Relaxed structures: GaAs/Al0.3125Ga0.6875As0.9375Sb0.0625 on GaAs(001)

Each layer is strained to the substrate's lattice, and an alloy is one quasirandom cell.

Bulk Al0.3125Ga0.6875As0.9375Sb0.0625, strained in its (001) plane (5 Al, 15 As, 11 Ga and 1 Sb atoms), relaxed in r2SCAN+rVV10:
32
Lattice="7.9917 0 0 0 7.9917 0 0 0 11.4325" pbc="T T T"
Al 0.002 0.014 0.696
Al 3.996 0.001 0.71
Ga 0 3.977 0.69
Al 3.995 3.994 0.706
As 1.986 0.024 2.116
As 6.008 0.018 2.118
As 1.985 3.977 2.116
As 6.007 3.981 2.118
Al 1.895 5.996 3.484
Ga 6.081 5.994 3.503
Ga 1.994 2 3.579
Ga 5.998 1.999 3.577
As 0 1.998 5.003
As 3.997 1.998 5.007
As 0.003 5.995 5.006
Sb 3.991 5.991 5.003
Ga 7.991 0.006 6.431
Ga 7.991 3.99 6.431
Ga 3.999 0.086 6.509
Ga 3.999 3.908 6.51
As 1.982 0.016 7.884
As 6.013 0.014 7.887
As 1.982 3.979 7.883
As 6.012 3.981 7.885
Ga 1.984 1.999 9.311
Ga 6.01 1.999 9.306
Ga 1.997 5.992 9.29
Al 5.994 5.991 9.291
As 3.999 1.997 10.717
As 7.991 1.994 10.718
As 3.998 5.994 10.718
As 7.99 5.994 10.718

A superlattice of the two layers (9 Al, 46 As, 39 Ga and 2 Sb atoms), relaxed in r2SCAN:
96
Lattice="7.9917 0 0 0 7.9917 0 0 0 34.102" pbc="T T T"
Ga -0.001 0.007 0.68
Ga -0.001 3.991 0.68
Ga 3.999 0.087 0.763
Ga 3.999 3.908 0.765
As 1.979 0.02 2.132
As 6.015 0.021 2.135
As 1.979 3.977 2.133
As 6.016 3.975 2.135
Ga 1.997 5.994 3.526
Ga 5.995 5.994 3.526
Ga 1.973 1.998 3.564
Ga 6.02 1.998 3.566
As 3.996 1.998 4.947
As 0 5.994 4.947
As 3.996 5.994 4.94
As 0.001 1.998 4.993
Ga 3.996 0 6.359
Ga 0 4.006 6.376
Ga 3.996 3.997 6.359
Ga 0 7.982 6.377
As 2.002 4 7.779
As 5.99 4 7.779
As 2.002 7.989 7.779
As 5.99 7.989 7.779
Ga 1.999 1.998 9.187
Ga 5.993 1.998 9.187
Ga 2 5.994 9.191
Ga 5.991 5.994 9.191
As 0 1.998 10.6
As 3.995 1.998 10.601
As 0 5.994 10.6
As 3.995 5.994 10.6
Ga 0 3.997 12.013
Ga 3.995 3.999 12.008
Ga 0 7.991 12.013
Ga 3.995 7.988 12.01
As 2.001 4 13.421
As 5.99 4.001 13.42
As 2 7.987 13.423
As 5.991 7.986 13.421
Ga 2.008 1.999 14.823
Ga 5.983 1.999 14.819
Ga 1.998 5.992 14.842
Ga 5.993 5.992 14.842
As 7.989 1.991 16.206
As 3.998 1.997 16.256
As -0.001 5.992 16.261
As 3.996 5.994 16.266
Al 7.99 0.025 17.644
Ga 7.989 3.961 17.636
Al 3.997 0.003 17.676
Al 3.996 3.992 17.672
As 1.98 0.027 19.067
As 6.012 0.023 19.071
As 1.98 3.973 19.067
As 6.011 3.976 19.071
Al 1.889 5.995 20.427
Ga 6.085 5.994 20.45
Ga 1.993 2 20.533
Ga 5.999 1.999 20.532
Sb 3.99 5.99 21.94
As 0 1.998 21.955
As 3.996 1.997 21.956
As 0.004 5.995 21.954
Ga 7.991 0.005 23.378
Ga 7.991 3.991 23.378
Ga 3.999 0.08 23.451
Ga 3.999 3.91 23.451
As 1.983 0.015 24.827
As 6.011 0.012 24.829
As 1.984 3.981 24.826
As 6.01 3.983 24.827
Ga 1.985 1.999 26.249
Ga 6.009 1.999 26.244
Ga 1.997 5.993 26.231
Al 5.994 5.992 26.231
As 3.999 1.998 27.655
As 7.99 1.993 27.653
As 3.998 5.995 27.655
As 7.989 5.995 27.655
Al 0.002 0.014 29.062
Al 3.996 0.002 29.075
Ga 0 3.977 29.056
Al 3.995 3.996 29.071
As 1.986 0.024 30.477
As 6.008 0.018 30.479
As 1.986 3.979 30.478
As 6.006 3.983 30.48
Al 1.898 5.997 31.843
Ga 1.995 2.001 31.938
Ga 5.997 2 31.934
Ga 6.081 5.995 31.865
As 3.998 1.999 33.364
As 7.991 1.999 33.357
As 0.005 5.995 33.361
Sb 3.992 5.992 33.364
